Relaxed structures: Hg0.3125Mg0.6875Se/MgSe on InP(110)

Each layer is strained to the substrate's lattice, and an alloy is one quasirandom cell.

A superlattice of the two layers (Hg10Mg54Se64), relaxed in r2SCAN:
128
Lattice="8.3226 0 0 0 11.77 0 0 0 34.2336" pbc="T T T"
Se 2.087 10.219 1.045
Hg 4.178 0.088 1.096
Hg 8.308 0.068 1.061
Se 2.083 4.405 1.076
Se 6.241 4.387 1.084
Mg 4.168 5.883 1.067
Mg 8.318 5.884 1.085
Se 6.239 10.173 1.096
Se 8.316 1.571 3.246
Mg 2.097 3.003 3.224
Se 4.264 7.231 3.24
Se 4.164 1.522 3.339
Mg 6.224 3.022 3.257
Se 8.239 7.249 3.255
Hg 2.096 8.772 3.278
Mg 6.246 8.827 3.259
Se 2.083 4.493 5.309
Mg 4.161 0.015 5.408
Hg 8.28 0.011 5.404
Se 6.242 4.401 5.426
Mg 4.188 5.908 5.427
Mg 8.298 5.906 5.432
Se 6.148 10.188 5.416
Se 2.132 10.255 5.491
Se 4.235 1.466 7.514
Se 8.266 1.531 7.583
Mg 6.226 3.036 7.587
Hg 2.111 3.062 7.558
Se 4.163 7.296 7.582
Se 8.312 7.304 7.583
Mg 2.078 8.77 7.575
Mg 6.236 8.795 7.568
Mg 4.183 5.907 9.739
Mg 8.3 5.904 9.742
Se 6.238 10.133 9.746
Se 2.085 10.198 9.699
Hg 8.304 0.034 9.768
Hg 4.18 0.057 9.767
Se 6.237 4.394 9.751
Se 2.084 4.471 9.825
Se 8.313 1.562 11.936
Mg 2.096 2.987 11.913
Mg 6.225 3.018 11.921
Se 4.264 7.231 11.924
Se 8.24 7.245 11.927
Hg 2.096 8.773 11.943
Mg 6.247 8.821 11.926
Se 4.168 1.513 11.992
Se 2.084 4.463 14.011
Mg 4.165 0.027 14.074
Hg 8.279 0.018 14.104
Se 6.242 4.386 14.099
Mg 4.185 5.896 14.104
Mg 8.302 5.893 14.1
Se 6.147 10.196 14.069
Se 2.135 10.266 14.147
Se 4.241 1.397 16.232
Hg 2.112 3.003 16.243
Mg 6.226 2.992 16.241
Se 4.161 7.325 16.236
Se 8.315 7.336 16.224
Mg 2.079 8.809 16.25
Mg 6.235 8.823 16.232
Se 8.259 1.472 16.334
Se 6.238 4.416 18.37
Mg 4.18 5.924 18.381
Mg 8.303 5.921 18.366
Se 2.084 10.272 18.359
Se 6.242 10.264 18.356
Mg 0.001 11.748 18.397
Mg 4.164 11.758 18.365
Se 2.084 4.483 18.467
Se 4.164 1.453 20.472
Se 8.322 1.456 20.492
Mg 2.082 2.937 20.507
Mg 6.242 2.948 20.476
Se 4.167 7.363 20.499
Se 8.32 7.358 20.49
Mg 2.081 8.841 20.486
Mg 6.244 8.846 20.49
Mg 0.001 0.01 22.606
Mg 4.162 0.012 22.595
Se 2.082 4.405 22.609
Se 6.242 4.402 22.591
Mg -0.001 5.893 22.596
Mg 4.163 5.893 22.6
Se 2.082 10.293 22.6
Se 6.243 10.295 22.604
Se 0.001 1.468 24.713
Se 4.162 1.465 24.708
Mg 2.082 2.954 24.72
Mg 6.242 2.955 24.709
Se 0 7.347 24.711
Se 4.162 7.347 24.712
Mg 2.081 8.835 24.71
Mg 6.242 8.836 24.713
Mg 0 0.008 26.818
Mg 4.162 0.01 26.819
Se 2.082 4.408 26.831
Se 6.242 4.406 26.823
Mg 0 5.896 26.827
Mg 4.163 5.896 26.826
Se 2.082 10.292 26.82
Se 6.242 10.291 26.825
Se 0.001 1.461 28.927
Se 4.162 1.459 28.935
Mg 2.082 2.95 28.94
Mg 6.243 2.95 28.936
Se 0.001 7.357 28.936
Se 4.162 7.357 28.933
Mg 2.082 8.842 28.935
Mg 6.243 8.842 28.941
Se 2.082 4.424 31.038
Se 6.243 4.424 31.035
Mg 0 5.905 31.049
Mg 4.163 5.904 31.043
Mg 0.001 11.768 31.032
Mg 4.162 11.769 31.044
Se 2.081 10.282 31.058
Se 6.243 10.283 31.066
Se 0 1.539 33.072
Se 4.164 1.536 33.094
Mg 2.081 3.001 33.169
Mg 6.244 3.001 33.166
Se 4.165 7.323 33.176
Se 8.321 7.32 33.187
Mg 2.081 8.801 33.152
Mg 6.243 8.812 33.166
